Relaxed structures from a DFT study of P substituting for Mo at the (211) twin boundary in C11b MoSi2

They can include metastable forms and reference structures, such as a clean host or a free molecule. Learned potentials proposed many of the starting structures, and made any amorphous part.

A slab (Mo53PSi108), relaxed in r2SCAN with the first 27 atoms held:
162
Lattice="9.3072 3.9741 0 -2.8638 7.9482 0 0 0 37.88" pbc="T T F"
Si 3.594 4.459 16.245
Si -1.418 8.433 16.245
Si 5.742 8.433 16.245
Mo 1.453 3.088 16.674
Mo 3.601 7.062 16.674
Mo 5.749 11.036 16.674
Si 1.408 5.668 17.004
Si 8.568 5.668 17.004
Si 3.556 9.642 17.004
Si 2.414 1.414 18.241
Mo 4.373 2.893 18.238
Si -0.395 4.103 18.222
Si 6.764 4.103 18.222
Si 4.562 5.388 18.241
Mo -0.639 6.867 18.238
Mo 6.521 6.867 18.238
Si 1.752 8.077 18.222
Si 6.71 9.362 18.241
Si 1.387 5.667 19.472
Si 8.547 5.667 19.472
Si 3.535 9.641 19.472
Mo 1.431 3.083 19.799
Mo 3.579 7.056 19.799
Mo 5.727 11.031 19.799
Si 3.576 4.454 20.228
Si -1.435 8.428 20.228
Si 5.724 8.428 20.228
P -0.69 7.989 6.199
Si 2.485 2.256 6.538
Si -2.238 6.248 6.527
Si 4.814 6.32 6.457
Mo 2.82 4.798 6.954
Mo 4.99 8.834 6.956
Si 7.8 3.441 7.437
Si 0.627 3.513 7.406
Si 2.847 7.445 7.368
Si 0.766 5.968 7.799
Si 2.874 9.95 7.797
Si 7.868 6.027 7.913
Mo -1.442 4.664 8.331
Mo 5.764 4.652 8.295
Mo 0.716 8.563 8.278
Si 3.624 3.214 8.669
Si -1.448 7.218 8.718
Si 5.731 7.21 8.665
Si 1.414 1.804 9.157
Si 3.57 5.749 9.184
Si 5.711 9.731 9.225
Mo 1.426 4.351 9.708
Mo 8.613 4.37 9.692
Mo 3.563 8.337 9.699
Si 6.436 2.963 10.146
Si -0.712 2.963 10.193
Si 1.434 6.926 10.158
Si -0.712 5.512 10.591
Si 6.433 5.511 10.582
Si 1.422 9.482 10.608
Mo 4.299 4.108 11.082
Mo -0.697 8.084 11.098
Mo 6.446 8.083 11.091
Si 2.159 2.71 11.542
Si 4.303 6.686 11.553
Si 6.464 10.661 11.566
Si 0.019 1.276 12.028
Si 2.156 5.247 12.031
Si 4.3 9.223 12.026
Mo 0.007 3.854 12.5
Mo 7.173 3.855 12.479
Mo 2.163 7.825 12.497
Si 5.031 2.46 12.981
Si 0.017 6.437 12.985
Si 7.176 6.431 12.985
Si 5.014 4.996 13.398
Si 0.004 8.968 13.402
Si 7.16 8.97 13.406
Mo 2.874 3.587 13.906
Mo -2.14 7.561 13.911
Mo 5.024 7.561 13.907
Si 0.733 2.193 14.392
Si 2.881 6.168 14.391
Si 5.029 10.141 14.39
Si 0.7 4.722 14.812
Si 7.859 4.721 14.806
Si 2.847 8.695 14.808
Mo 5.726 3.33 15.295
Mo 0.714 7.304 15.3
Mo 7.874 7.303 15.299
Si 3.621 1.927 15.792
Si -1.392 5.902 15.791
Si 5.767 5.901 15.79
Si 3.602 1.923 20.687
Si -1.41 5.897 20.687
Si 5.75 5.897 20.686
Mo 5.707 3.325 21.182
Mo 0.696 7.299 21.182
Mo 7.855 7.299 21.182
Si 0.68 4.716 21.666
Si 7.84 4.716 21.666
Si 2.828 8.69 21.666
Si 0.713 2.186 22.085
Si 2.861 6.16 22.085
Si 5.009 10.134 22.085
Mo 2.853 3.581 22.562
Mo -2.158 7.556 22.562
Mo 5.001 7.556 22.562
Si 4.992 4.995 23.072
Si -0.019 8.969 23.072
Si 7.14 8.969 23.072
Si 5.01 2.453 23.49
Si -0.002 6.427 23.49
Si 7.158 6.427 23.49
Mo -0.009 3.848 23.986
Mo 7.151 3.848 23.986
Mo 2.139 7.822 23.986
Si -0.011 1.27 24.46
Si 2.137 5.244 24.46
Si 4.284 9.218 24.459
Si 2.136 2.706 24.927
Si 4.283 6.68 24.927
Si 6.431 10.655 24.927
Mo 4.281 4.104 25.375
Mo -0.731 8.078 25.375
Mo 6.429 8.078 25.375
Si -0.725 5.503 25.856
Si 6.434 5.503 25.856
Si 1.422 9.477 25.856
Si -0.725 2.959 26.328
Si 6.435 2.959 26.327
Si 1.423 6.933 26.328
Mo 1.424 4.359 26.794
Mo 8.583 4.359 26.794
Mo 3.572 8.333 26.794
Si 1.411 1.783 27.302
Si 3.559 5.757 27.302
Si 5.707 9.731 27.302
Si 3.563 3.217 27.734
Si -1.448 7.191 27.734
Si 5.711 7.191 27.734
Mo -1.453 4.616 28.161
Mo 5.706 4.616 28.161
Mo 0.695 8.591 28.161
Si 0.688 6.023 28.678
Si 7.847 6.023 28.678
Si 2.835 9.997 28.678
Si 0.721 3.471 29.203
Si 7.881 3.471 29.203
Si 2.869 7.445 29.203
Mo 0.698 0.913 29.584
Mo 2.845 4.887 29.584
Mo 4.993 8.861 29.584
Si 2.869 2.253 30.057
Si -2.143 6.227 30.057
Si 5.016 6.227 30.057
Si 4.952 3.743 30.501
Si -0.06 7.717 30.501
Si 7.1 7.717 30.501
Mo -0.048 5.077 30.897
Mo 7.111 5.077 30.897
Mo 2.1 9.051 30.897
Si -0.202 2.609 31.383
Si 1.946 6.583 31.383
Si 4.094 10.557 31.383

A slab (Mo53PSi108), relaxed in r2SCAN with the first 27 atoms held:
162
Lattice="9.3072 3.9741 0 -2.8638 7.9482 0 0 0 37.88" pbc="T T F"
Si 3.594 4.459 16.245
Si -1.418 8.433 16.245
Si 5.742 8.433 16.245
Mo 1.453 3.088 16.674
Mo 3.601 7.062 16.674
Mo 5.749 11.036 16.674
Si 1.408 5.668 17.004
Si 8.568 5.668 17.004
Si 3.556 9.642 17.004
Si 2.414 1.414 18.241
Mo 4.373 2.893 18.238
Si -0.395 4.103 18.222
Si 6.764 4.103 18.222
Si 4.562 5.388 18.241
Mo -0.639 6.867 18.238
Mo 6.521 6.867 18.238
Si 1.752 8.077 18.222
Si 6.71 9.362 18.241
Si 1.387 5.667 19.472
Si 8.547 5.667 19.472
Si 3.535 9.641 19.472
Mo 1.431 3.083 19.799
Mo 3.579 7.056 19.799
Mo 5.727 11.031 19.799
Si 3.576 4.454 20.228
Si -1.435 8.428 20.228
Si 5.724 8.428 20.228
Si 2.682 2.358 6.499
Si 4.83 6.332 6.499
Si 6.978 10.306 6.499
Mo 0.69 0.852 6.985
Mo 2.837 4.826 6.985
Mo 4.985 8.8 6.985
Si 0.677 3.493 7.381
Si 7.837 3.493 7.381
Si 2.825 7.467 7.381
Si 0.742 5.977 7.826
Si 7.902 5.976 7.826
Si 2.89 9.951 7.827
Mo -1.429 4.635 8.299
Mo 5.73 4.635 8.299
Mo 0.718 8.609 8.299
Si 3.606 3.22 8.677
Si -1.406 7.194 8.677
Si 5.753 7.194 8.677
Si 1.425 1.798 9.206
Si 3.573 5.772 9.206
Si 5.721 9.746 9.206
Mo 1.433 4.366 9.72
Mo 8.592 4.366 9.72
Mo 3.581 8.34 9.72
Si -0.712 2.966 10.149
Si 6.448 2.966 10.149
Si 1.436 6.94 10.149
Si -0.714 5.507 10.583
Si 6.445 5.507 10.583
Si 1.434 9.481 10.583
Mo 4.307 4.109 11.089
Mo -0.704 8.084 11.089
Mo 6.455 8.084 11.089
Si 2.161 2.71 11.556
Si 4.309 6.684 11.556
Si 6.457 10.659 11.556
Si 0.008 1.279 12.023
Si 2.155 5.253 12.023
Si 4.303 9.227 12.023
Mo 0.008 3.852 12.501
Mo 7.167 3.852 12.501
Mo 2.156 7.826 12.501
Si 5.029 2.456 12.98
Si 0.018 6.43 12.98
Si 7.177 6.43 12.98
Si 5.014 4.998 13.399
Si 0.003 8.972 13.399
Si 7.162 8.972 13.399
Mo 2.876 3.588 13.909
Mo -2.136 7.562 13.909
Mo 5.023 7.562 13.909
Si 0.733 2.192 14.389
Si 2.881 6.167 14.389
Si 5.028 10.141 14.389
Si 0.699 4.723 14.806
Si 7.859 4.723 14.807
Si 2.847 8.697 14.806
Mo 5.726 3.33 15.302
Mo 0.715 7.305 15.302
Mo 7.874 7.305 15.302
Si 3.619 1.927 15.787
Si -1.392 5.901 15.787
Si 5.767 5.901 15.787
Si 3.603 1.923 20.683
Si -1.41 5.898 20.685
Si 5.751 5.898 20.682
Mo 5.709 3.326 21.183
Mo 0.695 7.298 21.184
Mo 7.855 7.299 21.184
Si 0.679 4.716 21.665
Si 7.84 4.715 21.668
Si 2.828 8.69 21.664
Si 0.713 2.186 22.084
Si 2.861 6.16 22.082
Si 5.01 10.134 22.084
Mo 2.853 3.581 22.563
Mo -2.159 7.555 22.566
Mo 5.003 7.557 22.565
Si 4.996 4.995 23.064
Si -0.02 8.967 23.071
Si 7.14 8.967 23.073
Si 5.013 2.454 23.485
Si -0.003 6.428 23.491
Si 7.159 6.427 23.49
Mo -0.01 3.847 23.988
Mo 7.153 3.847 23.994
Mo 2.14 7.821 23.982
Si -0.009 1.268 24.456
Si 2.135 5.243 24.451
Si 4.285 9.216 24.465
Si 2.135 2.706 24.922
Si 4.286 6.689 24.921
Si 6.433 10.655 24.93
Mo 4.282 4.109 25.369
Mo -0.73 8.078 25.388
Mo 6.438 8.077 25.385
Si 1.432 9.477 25.842
Si -0.727 5.502 25.857
Si 6.434 5.505 25.858
Si -0.725 2.962 26.331
Si 6.425 2.952 26.341
Si 1.427 6.934 26.312
Mo 1.413 4.358 26.784
Mo 8.585 4.354 26.808
Mo 3.579 8.338 26.798
Si 1.402 1.781 27.308
Si 3.563 5.766 27.269
Si 5.709 9.717 27.294
Si 3.575 3.207 27.678
Si -1.448 7.188 27.761
Si 5.712 7.198 27.76
Mo 0.697 8.588 28.142
Mo -1.445 4.617 28.201
Mo 5.715 4.606 28.164
Si 0.719 6.018 28.654
Si 7.869 6.022 28.697
Si 2.79 10.009 28.768
Si 7.789 3.472 29.077
Si 0.734 3.476 29.215
Si 2.828 7.451 29.187
Mo 2.864 4.875 29.508
Mo 0.749 0.903 29.637
Mo 4.98 8.814 29.635
Si 2.89 2.295 29.942
Si 4.992 6.221 30.054
Si -2.006 6.225 30.156
Si 0.055 7.7 30.464
Si 7.176 7.688 30.55
Si 5.001 3.788 30.576
Mo 0.078 5.131 30.935
Mo 7.13 5.136 30.895
Si 5.432 10.948 31.347
Si 2.272 6.365 31.422
P 3.122 8.447 31.38
Si -0.146 2.664 31.464

A slab (Mo53PSi108), relaxed in r2SCAN with the first 27 atoms held:
162
Lattice="9.3072 3.9741 0 -2.8638 7.9482 0 0 0 37.88" pbc="T T F"
Si 3.594 4.459 16.245
Si -1.418 8.433 16.245
Si 5.742 8.433 16.245
Mo 1.453 3.088 16.674
Mo 3.601 7.062 16.674
Mo 5.749 11.036 16.674
Si 1.408 5.668 17.004
Si 8.568 5.668 17.004
Si 3.556 9.642 17.004
Si 2.414 1.414 18.241
Mo 4.373 2.893 18.238
Si -0.395 4.103 18.222
Si 6.764 4.103 18.222
Si 4.562 5.388 18.241
Mo -0.639 6.867 18.238
Mo 6.521 6.867 18.238
Si 1.752 8.077 18.222
Si 6.71 9.362 18.241
Si 1.387 5.667 19.472
Si 8.547 5.667 19.472
Si 3.535 9.641 19.472
Mo 1.431 3.083 19.799
Mo 3.579 7.056 19.799
Mo 5.727 11.031 19.799
Si 3.576 4.454 20.228
Si -1.435 8.428 20.228
Si 5.724 8.428 20.228
Si 2.68 2.358 6.5
Si 4.828 6.332 6.5
Si 6.976 10.306 6.5
Mo 0.688 0.852 6.986
Mo 2.836 4.826 6.986
Mo 4.984 8.8 6.986
Si 0.676 3.492 7.382
Si 7.835 3.492 7.382
Si 2.824 7.466 7.382
Si 0.741 5.976 7.827
Si 7.9 5.976 7.827
Si 2.889 9.95 7.827
Mo -1.431 4.635 8.3
Mo 5.729 4.635 8.3
Mo 0.717 8.609 8.3
Si 3.604 3.22 8.677
Si -1.407 7.194 8.677
Si 5.752 7.194 8.677
Si 1.424 1.798 9.207
Si 3.572 5.772 9.207
Si 5.72 9.746 9.207
Mo 1.432 4.366 9.721
Mo 8.591 4.365 9.721
Mo 3.579 8.34 9.721
Si -0.713 2.965 10.15
Si 6.447 2.965 10.15
Si 1.435 6.939 10.15
Si -0.715 5.507 10.583
Si 6.444 5.507 10.583
Si 1.433 9.481 10.583
Mo 4.306 4.109 11.09
Mo -0.705 8.083 11.09
Mo 6.454 8.083 11.09
Si 2.16 2.71 11.556
Si 4.308 6.684 11.556
Si 6.456 10.658 11.556
Si 0.007 1.279 12.023
Si 2.154 5.253 12.024
Si 4.302 9.227 12.024
Mo 0.007 3.852 12.501
Mo 7.166 3.852 12.501
Mo 2.155 7.826 12.501
Si 5.028 2.456 12.981
Si 0.017 6.43 12.981
Si 7.176 6.43 12.98
Si 5.014 4.998 13.399
Si 0.002 8.972 13.399
Si 7.161 8.972 13.399
Mo 2.875 3.588 13.91
Mo -2.137 7.562 13.91
Mo 5.023 7.562 13.91
Si 0.732 2.192 14.389
Si 2.88 6.166 14.389
Si 5.028 10.14 14.389
Si 0.699 4.723 14.807
Si 7.858 4.723 14.807
Si 2.847 8.697 14.807
Mo 5.725 3.33 15.302
Mo 0.714 7.305 15.303
Mo 7.873 7.304 15.302
Si 3.619 1.927 15.786
Si -1.393 5.901 15.786
Si 5.767 5.901 15.786
Si 3.601 1.924 20.683
Si -1.409 5.898 20.68
Si 5.75 5.897 20.68
Mo 5.706 3.324 21.187
Mo 0.694 7.298 21.187
Mo 7.854 7.299 21.186
Si 0.678 4.716 21.665
Si 7.838 4.716 21.661
Si 2.825 8.688 21.664
Si 0.712 2.188 22.082
Si 2.858 6.16 22.082
Si 5.008 10.135 22.08
Mo 2.849 3.582 22.569
Mo -2.158 7.558 22.568
Mo 4.998 7.556 22.564
Si 4.99 4.992 23.067
Si -0.022 8.968 23.074
Si 7.141 8.968 23.066
Si 5.006 2.454 23.486
Si -0.003 6.431 23.49
Si 7.157 6.429 23.485
Mo 7.152 3.85 23.99
Mo -0.009 3.851 23.993
Mo 2.135 7.823 23.992
Si 4.285 9.214 24.448
Si -0.009 1.271 24.45
Si 2.13 5.245 24.46
Si 2.132 2.71 24.93
Si 4.283 6.685 24.914
Si 6.435 10.657 24.918
Mo 4.276 4.104 25.383
Mo -0.73 8.083 25.4
Mo 6.427 8.079 25.371
Si -0.726 5.507 25.859
Si 6.428 5.508 25.856
Si 1.415 9.475 25.86
Si -0.726 2.961 26.319
Si 6.428 2.971 26.293
Si 1.415 6.938 26.337
Mo 1.423 4.364 26.815
Mo 8.58 4.359 26.797
Mo 3.556 8.333 26.795
Si 1.407 1.773 27.312
Si 3.558 5.749 27.266
Si 5.722 9.726 27.274
Si 5.721 7.2 27.735
Si 3.565 3.213 27.751
Si -1.444 7.19 27.768
Mo -1.442 4.614 28.158
Mo 5.692 4.615 28.174
Mo 0.715 8.601 28.225
Si 2.893 10.026 28.607
Si 0.718 6.022 28.717
Si 7.855 6.034 28.676
Si 7.781 3.5 29.068
Si 2.922 7.397 29.127
Si 0.664 3.485 29.186
Mo 5.016 8.872 29.523
Mo 0.71 0.885 29.633
Mo 2.874 4.867 29.622
Si 2.707 2.294 30.066
Si -2.085 6.193 30.144
Si 5.046 6.331 30.073
Si -0.1 7.64 30.58
Si 7.142 7.716 30.557
P 1.954 9.104 30.574
Si 4.995 3.986 30.651
Mo -0.012 5.093 30.909
Mo 7.147 5.149 30.88
Si 5.389 10.952 31.335
Si -0.225 2.655 31.503
Si 2.174 5.487 31.89
